Relaxed crystal structures

Ta3W5C7 (P4/mmm), relaxed in r2SCAN:
{"group": "P4/mmm", "cell": {"a": 6.182, "c": 4.352}, "sites": [["W", "1b", 0, 0, 0.5], ["W", "4j", 0.2313, 0.2313, 0], ["Ta", "1d", 0.5, 0.5, 0.5], ["Ta", "2e", 0, 0.5, 0.5], ["C", "1c", 0.5, 0.5, 0], ["C", "2f", 0, 0.5, 0], ["C", "4k", 0.249, 0.249, 0.5]]}

Ta2W3Os4 (I4/mmm), relaxed in r2SCAN:
{"group": "I4/mmm", "cell": {"a": 3.175, "c": 27.944}, "sites": [["W", "2a", 0, 0, 0], ["Os", "4e", 0, 0, 0.4451], ["Ta", "4e", 0, 0, 0.1111], ["Os", "4e", 0, 0, 0.3357], ["W", "4e", 0, 0, 0.2256]]}

Ta2W3Os4 (Cmcm), no spin, relaxed in r2SCAN:
{"group": "Cmcm", "cell": {"a": 27.416, "b": 4.612, "c": 4.462}, "sites": [["W", "4c", 0, 0.3012, 0.25], ["Ta", "8g", 0.1089, 0.2673, 0.25], ["W", "8g", 0.2245, 0.2542, 0.25], ["Os", "8g", 0.3359, 0.2727, 0.25], ["Os", "8g", 0.4467, 0.2959, 0.25]]}

Ta3W5B7 (Amm2), relaxed in r2SCAN:
{"group": "Amm2", "cell": {"a": 12.418, "b": 3.194, "c": 8.476}, "sites": [["W", "2a", 0, 0, 0.144], ["W", "4c", 0.1201, 0, 0.859], ["Ta", "4c", 0.2463, 0, 0.1534], ["W", "4c", 0.3735, 0, 0.8625], ["Ta", "2b", 0.5, 0, 0.1538], ["B", "4c", 0.121, 0, 0.5636], ["B", "4c", 0.2434, 0, 0.4413], ["B", "4c", 0.3734, 0, 0.567], ["B", "2b", 0.5, 0, 0.4444]]}

Ta2W3N4 (P63/mmc), relaxed in r2SCAN:
{"group": "P6_3/mmc", "cell": {"a": 2.898, "c": 27.43}, "sites": [["W", "2c", "1/3", "2/3", 0.25], ["N", "4f", "2/3", "1/3", 0.1993], ["Ta", "4f", "1/3", "2/3", 0.1452], ["N", "4f", "2/3", "1/3", 0.0934], ["W", "4f", "1/3", "2/3", 0.0409]]}

Ta2W3C4 (P63/mmc), relaxed in r2SCAN:
{"group": "P6_3/mmc", "cell": {"a": 3.07, "c": 25.13}, "sites": [["W", "2b", 0, 0, 0.25], ["C", "4f", "2/3", "1/3", 0.1979], ["Ta", "4f", "1/3", "2/3", 0.1433], ["C", "4e", 0, 0, 0.0924], ["W", "4f", "2/3", "1/3", 0.0474]]}

Ta2W3N4 (P63/mmc), no spin, relaxed in r2SCAN:
{"group": "P6_3/mmc", "cell": {"a": 2.893, "c": 27.423}, "sites": [["W", "2c", "1/3", "2/3", 0.25], ["N", "4e", 0, 0, 0.1999], ["Ta", "4f", "2/3", "1/3", 0.1459], ["N", "4e", 0, 0, 0.0955], ["W", "4f", "1/3", "2/3", 0.0443]]}

TaN (P63/mmc), no spin, relaxed in r2SCAN:
{"group": "P6_3/mmc", "cell": {"a": 2.948, "c": 5.63}, "sites": [["N", "2a", 0, 0, 0], ["Ta", "2c", "1/3", "2/3", 0.25]]}

TaW2N2 (P63/mmc), relaxed in r2SCAN:
{"group": "P6_3/mmc", "cell": {"a": 2.882, "c": 16.094}, "sites": [["Ta", "2c", "1/3", "2/3", 0.25], ["N", "4f", "2/3", "1/3", 0.159], ["W", "4f", "1/3", "2/3", 0.0715]]}
